Relaxed surfaces of TlAg2PSe4 (I-42m)

Miller indices refer to the conventional cell with roughly a = 7.0 Å, c = 8.9 Å. A slab's termination, or an adsorbate's site, needn't be the most stable one. Unless it was free, the lattice is the bulk crystal's, which may come from another functional.

A (001) slab (6 Ag, 3 P, 12 Se and 3 Tl atoms), relaxed in r2SCAN+rVV10:
24
Lattice="6.9982 0 0 0 6.9982 0 0 0 26.6796" pbc="T T F"
Se 1.275 1.342 7.98
Se 5.723 5.656 7.98
Ag 0 3.499 8.287
P 0 0 9.179
Tl 3.499 3.499 9.327
Se 5.676 1.284 10.459
Se 1.322 5.714 10.459
Ag 3.499 0 11.274
Ag 0 3.499 11.261
Se 2.192 2.193 12.11
Se 4.807 4.805 12.11
Tl 0 0 13.34
P 3.499 3.499 13.34
Se 4.807 2.193 14.57
Se 2.192 4.805 14.57
Ag 3.499 0 15.406
Ag 0 3.499 15.419
Se 1.322 1.284 16.221
Se 5.676 5.714 16.221
Tl 3.499 3.499 17.353
P 0 0 17.501
Ag 0 3.499 18.392
Se 5.723 1.342 18.7
Se 1.275 5.656 18.7

A (112) slab (8 Ag, 4 P, 16 Se and 4 Tl atoms), relaxed in r2SCAN+rVV10 with the first 12 atoms held:
32
Lattice="6.4219 0 0 0 9.8969 0 0 0 26.9078" pbc="T T F"
Tl 2.408 0 12.471
Ag 5.619 2.474 12.471
P 2.408 4.948 12.471
Ag 5.619 7.423 12.471
Se 4.613 4.948 12.731
Se 1.64 3.084 13.4
Se 1.64 6.813 13.4
Se 5.552 0 13.508
P 6.221 0 15.625
Ag 3.01 2.474 15.625
Tl 6.221 4.948 15.625
Ag 3.01 7.423 15.625
Se 3.883 0 7.321
Se 0.611 0 9.203
P 4.767 0 9.206
Tl 4.877 4.948 9.465
Ag 1.44 2.185 10.323
Ag 1.44 7.712 10.323
Se 4.164 1.865 10.385
Se 1.687 4.948 10.355
Se 4.164 8.031 10.385
Se 2.022 0 15.861
Se 3.063 4.948 16.565
Se 5.433 1.815 16.652
Se 5.433 8.082 16.652
Ag 0.758 2.914 18.165
Ag 0.758 6.983 18.165
Tl 3.621 0 18.693
P 3.629 4.948 18.757
Se 5.791 4.948 19.187
Se 2.854 3.064 19.609
Se 2.854 6.833 19.609

A (001) slab (10 Ag, 5 P, 20 Se and 5 Tl atoms), relaxed in r2SCAN+rVV10 with the first 14 atoms held:
40
Lattice="6.9982 0 0 0 6.9982 0 0 0 34.8659" pbc="T T F"
Se 4.818 2.18 14.545
Se 2.18 4.818 14.545
Ag 3.499 0 15.386
Ag 0 3.499 15.386
Se 1.319 1.319 16.228
Se 5.679 5.679 16.228
P 0 0 17.433
Tl 3.499 3.499 17.433
Se 5.679 1.319 18.638
Se 1.319 5.679 18.638
Ag 3.499 0 19.48
Ag 0 3.499 19.48
Se 2.18 2.18 20.321
Se 4.818 4.818 20.321
Se 1.275 1.343 7.98
Se 5.723 5.655 7.98
Ag 0 3.499 8.285
P 0 0 9.178
Tl 3.499 3.499 9.327
Se 5.677 1.282 10.461
Se 1.321 5.716 10.461
Ag 3.499 0 11.277
Ag 0 3.499 11.262
Se 2.189 2.194 12.11
Se 4.809 4.805 12.11
Tl 0 0 13.329
P 3.499 3.499 13.339
Tl 0 0 21.537
P 3.499 3.499 21.527
Se 4.809 2.194 22.756
Se 2.189 4.805 22.756
Ag 3.499 0 23.589
Ag 0 3.499 23.604
Se 1.321 1.282 24.405
Se 5.677 5.716 24.405
Tl 3.499 3.499 25.539
P 0 0 25.688
Ag 0 3.499 26.581
Se 5.723 1.343 26.886
Se 1.275 5.655 26.886
